Relaxed surfaces of InNNi3 (Pm-3m)

Miller indices refer to the conventional cell with roughly a = 3.8 Å. A slab's termination, or an adsorbate's site, needn't be the most stable one. Unless it was free, the lattice is the bulk crystal's, which may come from another functional.

A (100) slab (4 In, 4 N and 12 Ni atoms), relaxed in r2SCAN with the first 10 atoms held:
20
Lattice="3.8373 0 0 0 3.8373 0 0 0 27.7706" pbc="T T F"
In 0 0 11.007
Ni 1.919 1.919 11.007
Ni 1.919 0 12.926
Ni 0 1.919 12.926
N 1.919 1.919 12.926
In 0 0 14.845
Ni 1.919 1.919 14.845
Ni 1.919 0 16.763
Ni 0 1.919 16.763
N 1.919 1.919 16.763
In 0 0 6.956
Ni 1.919 1.919 7.275
Ni 1.919 0 9.101
Ni 0 1.919 9.101
N 1.919 1.919 9.097
In 0 0 18.711
Ni 1.919 1.919 18.686
Ni 1.919 0 20.519
Ni 0 1.919 20.519
N 1.919 1.919 20.606

A (111) slab (12 In, 12 N and 36 Ni atoms), relaxed in r2SCAN:
60
Lattice="5.4268 0 0 0 9.3995 0 0 0 27.6329" pbc="T T F"
N 0 0.108 7.518
In 0 3.244 7.949
In 2.713 7.671 8.013
Ni 1.448 0.705 8.272
Ni 3.979 0.705 8.272
Ni 0 7.919 8.321
Ni 2.713 3.183 8.43
Ni 1.399 5.465 8.455
Ni 4.027 5.465 8.455
N 2.713 1.586 9.352
N 0 6.272 9.355
In 0 0.022 10.505
Ni 2.713 0.011 10.515
Ni 1.343 2.333 10.492
Ni 4.084 2.333 10.492
Ni 0 4.695 10.506
In 2.713 4.702 10.533
Ni 1.326 7.081 10.527
Ni 4.101 7.081 10.527
N 0 3.135 11.581
N 2.713 7.832 11.585
Ni 0 1.574 12.701
In 2.713 1.571 12.694
Ni 1.349 3.917 12.725
Ni 4.077 3.917 12.725
In 0 6.258 12.706
Ni 2.713 6.275 12.726
Ni 1.361 8.605 12.71
Ni 4.066 8.605 12.71
N 0 0.001 13.809
N 2.713 4.699 13.824
Ni 1.364 0.783 14.908
Ni 4.063 0.783 14.908
In 0 3.128 14.939
Ni 2.713 3.126 14.932
Ni 1.353 5.494 14.923
Ni 4.074 5.494 14.923
Ni 0 7.824 14.906
In 2.713 7.842 14.927
N 0 6.267 16.048
N 2.713 1.564 16.052
Ni 2.713 0.005 17.127
Ni 1.371 2.367 17.141
Ni 4.056 2.367 17.141
Ni 0 4.689 17.118
In 2.713 4.678 17.128
Ni 1.387 7.018 17.106
Ni 4.039 7.018 17.106
In 0 9.398 17.1
N 0 3.114 18.281
N 2.713 7.827 18.277
Ni 0 1.517 19.203
Ni 1.314 8.634 19.178
Ni 4.113 8.634 19.178
Ni 2.713 6.18 19.311
Ni 1.266 3.994 19.361
Ni 4.161 3.994 19.361
In 0 6.429 19.62
In 2.713 1.455 19.684
N 2.713 4.592 20.115

A (310) slab (18 In, 18 N and 54 Ni atoms), relaxed in r2SCAN:
90
Lattice="7.6746 0 0 0 12.1347 0 0 0 25.2612" pbc="T T F"
In 0.24 4.656 7.483
In 3.597 4.656 7.483
Ni 1.919 0.41 7.635
Ni 5.756 5.954 7.604
N 1.919 10.776 7.831
N 5.756 10.707 7.929
Ni 3.904 10.869 7.936
Ni 7.608 10.869 7.936
In 4.064 1.423 8.429
In 7.448 1.423 8.429
Ni 5.756 8.955 8.354
Ni 1.919 2.965 8.53
Ni 5.756 3.491 8.468
Ni 1.919 9.061 8.542
Ni 0.027 7.148 8.959
Ni 3.811 7.148 8.959
N 1.919 7.247 8.954
N 5.756 7.178 8.952
Ni 1.919 5.432 9.523
Ni 5.756 11.682 9.499
Ni 1.919 11.245 9.702
Ni 5.756 5.522 9.954
In 3.908 9.614 10.188
In 7.604 9.614 10.188
Ni 0.016 3.64 10.276
N 1.919 3.639 10.254
Ni 3.821 3.64 10.276
N 5.756 3.691 10.286
Ni 5.756 1.851 10.664
Ni 1.919 7.859 10.783
Ni 1.919 1.839 10.873
Ni 5.756 7.842 10.867
N 1.919 0.006 11.312
N 5.756 0.048 11.326
Ni 3.857 12.127 11.337
Ni 7.655 12.127 11.337
In 0.058 6.057 11.475
In 3.78 6.057 11.475
Ni 1.919 10.308 12
Ni 5.756 10.315 11.984
Ni 1.919 4.238 12.1
Ni 5.756 4.225 12.126
In 0 2.427 12.631
In 3.837 2.427 12.631
Ni 0 8.494 12.631
N 1.919 8.49 12.611
Ni 3.837 8.494 12.631
N 5.756 8.498 12.65
Ni 1.919 0.629 13.135
Ni 5.756 0.616 13.161
Ni 1.919 6.674 13.277
Ni 5.756 6.68 13.261
In 3.895 10.931 13.786
In 7.617 10.931 13.786
N 1.919 4.806 13.935
N 5.756 4.848 13.949
Ni 0.02 4.862 13.925
Ni 3.817 4.862 13.925
Ni 5.756 3.015 14.388
Ni 1.919 9.146 14.395
Ni 5.756 9.13 14.478
Ni 1.919 3.003 14.597
N 1.919 1.163 14.976
Ni 3.854 1.214 14.985
N 5.756 1.215 15.007
Ni 7.658 1.214 14.985
In 0.071 7.374 15.074
In 3.766 7.374 15.074
Ni 1.919 11.467 15.307
Ni 5.756 5.744 15.559
Ni 5.756 11.557 15.738
Ni 1.919 5.307 15.763
N 5.756 9.742 16.308
N 1.919 9.81 16.309
Ni 3.864 9.841 16.302
Ni 7.648 9.841 16.302
Ni 5.756 1.889 16.731
Ni 5.756 7.927 16.719
Ni 1.919 1.363 16.793
In 0.227 3.431 16.832
In 3.611 3.431 16.832
Ni 1.919 8.034 16.908
Ni 0.066 6.119 17.325
Ni 3.771 6.119 17.325
N 1.919 6.282 17.332
N 5.756 6.212 17.43
Ni 5.756 4.444 17.626
Ni 1.919 11.034 17.657
In 4.078 0.198 17.778
In 7.434 0.198 17.778

A (211) slab (7 In, 7 N and 21 Ni atoms), relaxed in r2SCAN with the first 12 atoms held:
35
Lattice="5.4268 0 0 0 6.6464 0 0 0 25.3061" pbc="T T F"
Ni 1.357 2.215 11.086
Ni 4.07 2.215 11.086
N 0 1.108 11.87
In 0 4.431 11.87
Ni 2.713 4.431 11.87
Ni 1.357 0 12.653
Ni 4.07 0 12.653
Ni 0 2.215 13.436
In 2.713 2.215 13.436
N 2.713 5.539 13.436
Ni 1.357 4.431 14.22
Ni 4.07 4.431 14.22
In 2.713 4.579 7.035
Ni 0 4.575 7.288
In 0 2.187 8.173
Ni 1.391 6.639 8.166
Ni 4.036 6.639 8.166
Ni 2.713 2.149 8.776
N 0 5.563 8.767
Ni 1.331 4.348 9.529
Ni 4.096 4.348 9.529
N 2.713 3.286 10.266
In 2.713 6.633 10.335
Ni 0 6.588 10.381
In 0 0.045 14.965
Ni 2.713 0.041 14.955
N 0 3.313 15.068
Ni 1.404 2.261 15.813
Ni 4.022 2.261 15.813
N 2.713 1.126 16.552
Ni 0 4.553 16.582
In 2.713 4.342 16.696
Ni 1.458 6.56 17.181
Ni 3.969 6.56 17.181
N 0 5.866 17.796
